Relaxed structures: Pm-3m HoMg(100) on I-42d CaGeN2(001)

2 cells of HoMg(100) on 1 of CaGeN2(001), with [01-1] along [010]; the film is strained by +2.1% and +2.1% in the plane and −2.4% along its normal. The learned potential PET-MAD placed the film on the substrate, for up to three pairs of terminations. DFT then relaxed up to 6 Å on each side of the interface, with the rest of the substrate held and the rest of the film rigid, and the same atoms of each slab alone.

The interface (11 Ca, 11 Ge, 8 Ho, 8 Mg and 22 N atoms), relaxed in r2SCAN+rVV10:
60
Lattice="5.4352 0 0 0 5.4352 0 0 0 48" pbc="T T F"
N 0.778 1.96 7.369
Ca 2.791 2.735 7.754
Ge 0.262 0.447 8.042
N 4.088 0.88 8.844
N 1.355 4.582 8.754
Ca 0.104 2.784 9.69
Ge 2.734 5.411 9.713
N 3.634 4.009 10.532
N 1.813 1.285 10.669
Ca 5.413 0.003 11.493
Ge 2.728 2.687 11.486
N 1.351 3.634 12.335
N 4.066 1.784 12.408
Ca 2.718 0 13.253
Ge 0 2.718 13.253
N 0.928 1.359 14.136
N 4.507 4.076 14.136
Ge 0 0 15.019
Ca 2.718 2.718 15.019
N 4.076 0.928 15.903
N 1.359 4.507 15.903
Ge 2.718 0 16.786
Ca 0 2.718 16.786
N 1.789 1.359 17.669
N 3.646 4.076 17.669
Ca 0 0 18.553
Ge 2.718 2.718 18.553
N 4.076 1.789 19.436
N 1.359 3.646 19.436
Ca 2.718 0 20.32
Ge 0 2.718 20.32
N 0.941 1.304 21.089
N 4.525 4.018 21.325
Ge 0.029 0.026 22.068
Ca 2.571 2.717 22.158
N 4.122 0.971 22.932
N 1.346 4.619 23.112
Ge 2.745 0.186 23.891
Ca 5.206 2.881 23.915
N 1.836 1.744 24.432
N 3.55 4.43 25.114
Ca 0.176 0.22 25.261
Ge 2.62 2.836 25.834
N 4.249 1.857 26.21
Ho 3.151 0.149 27.254
Ho 0.205 2.746 27.645
Mg 0.383 0.057 29.342
Mg 2.965 2.828 29.511
Ho 3.063 0.095 31.181
Ho 0.293 2.774 31.278
Mg 0.328 0.071 33.053
Mg 3.045 2.789 33.053
Ho 3.045 0.071 34.89
Ho 0.328 2.789 34.89
Mg 0.329 0.071 36.73
Mg 3.047 2.789 36.73
Ho 3.046 0.07 38.614
Ho 0.329 2.787 38.614
Mg 0.331 0.069 40.528
Mg 3.049 2.787 40.528

The strained slab of Pm-3m HoMg(100) alone (8 Ho and 8 Mg atoms), relaxed in r2SCAN+rVV10:
16
Lattice="5.4352 0 0 0 5.4352 0 0 0 26.88" pbc="T T F"
Ho 3.003 0.126 7.055
Ho 0.285 2.844 7.055
Mg 0.285 0.126 8.81
Mg 3.003 2.844 8.81
Ho 3.003 0.126 10.622
Ho 0.285 2.844 10.622
Mg 0.285 0.126 12.471
Mg 3.002 2.843 12.471
Ho 3.002 0.126 14.308
Ho 0.285 2.843 14.308
Mg 0.286 0.126 16.148
Mg 3.004 2.843 16.148
Ho 3.003 0.124 18.032
Ho 0.286 2.841 18.032
Mg 0.288 0.123 19.946
Mg 3.006 2.841 19.946

The interface (11 Ca, 11 Ge, 8 Ho, 8 Mg and 22 N atoms), relaxed in r2SCAN+rVV10:
60
Lattice="5.4352 0 0 0 5.4352 0 0 0 46.08" pbc="T T F"
N 0.778 1.96 6.696
Ca 2.791 2.735 7.082
Ge 0.262 0.447 7.37
N 1.355 4.582 8.082
N 4.088 0.88 8.172
Ca 0.104 2.784 9.018
Ge 2.734 5.411 9.041
N 3.634 4.009 9.86
N 1.813 1.285 9.997
Ca 5.413 0.003 10.821
Ge 2.728 2.687 10.814
N 4.066 1.784 11.736
N 1.351 3.634 11.663
Ca 2.718 0 12.581
Ge 0 2.718 12.581
N 0.928 1.359 13.464
N 4.507 4.076 13.464
Ge 0 0 14.347
Ca 2.718 2.718 14.347
N 4.076 0.928 15.231
N 1.359 4.507 15.231
Ge 2.718 0 16.114
Ca 0 2.718 16.114
N 1.789 1.359 16.997
N 3.646 4.076 16.997
Ca 0 0 17.881
Ge 2.718 2.718 17.881
N 4.076 1.789 18.764
N 1.359 3.646 18.764
Ca 2.718 0 19.648
Ge 0 2.718 19.648
N 0.941 1.321 20.442
N 4.523 4.025 20.643
Ge 0.038 0.022 21.405
Ca 2.631 2.683 21.487
N 4.157 0.948 22.325
N 1.387 4.57 22.349
Ca 5.306 2.891 23.126
Ge 2.747 0.092 23.203
N 1.838 1.635 23.772
N 3.583 4.284 24.34
Ca 0.084 0.273 24.747
Ge 2.643 2.718 25.129
N 4.116 1.775 25.929
Mg 3.084 5.338 26.376
Mg 0.295 2.89 26.667
Ho 3.065 2.573 28.089
Ho 0.352 0.051 28.467
Mg 0.349 2.748 30.103
Mg 3.064 5.364 30.14
Ho 3.069 2.693 31.955
Ho 0.351 5.411 31.955
Mg 0.351 2.693 33.792
Mg 3.069 5.411 33.792
Ho 3.068 2.693 35.667
Ho 0.35 5.411 35.667
Mg 0.354 2.695 37.531
Mg 3.071 5.413 37.531
Ho 3.071 2.692 39.327
Ho 0.353 5.41 39.327

The strained slab of Pm-3m HoMg(100) alone (8 Ho and 8 Mg atoms), relaxed in r2SCAN+rVV10:
16
Lattice="5.4352 0 0 0 5.4352 0 0 0 26.88" pbc="T T F"
Mg 0.323 2.682 6.97
Mg 3.041 5.399 6.97
Ho 3.04 2.682 8.893
Ho 0.323 5.399 8.893
Mg 0.322 2.682 10.746
Mg 3.04 5.4 10.746
Ho 3.039 2.682 12.573
Ho 0.322 5.4 12.573
Mg 0.322 2.682 14.41
Mg 3.039 5.4 14.41
Ho 3.038 2.682 16.285
Ho 0.32 5.4 16.285
Mg 0.324 2.684 18.149
Mg 3.042 5.402 18.149
Ho 3.041 2.681 19.945
Ho 0.323 5.399 19.945
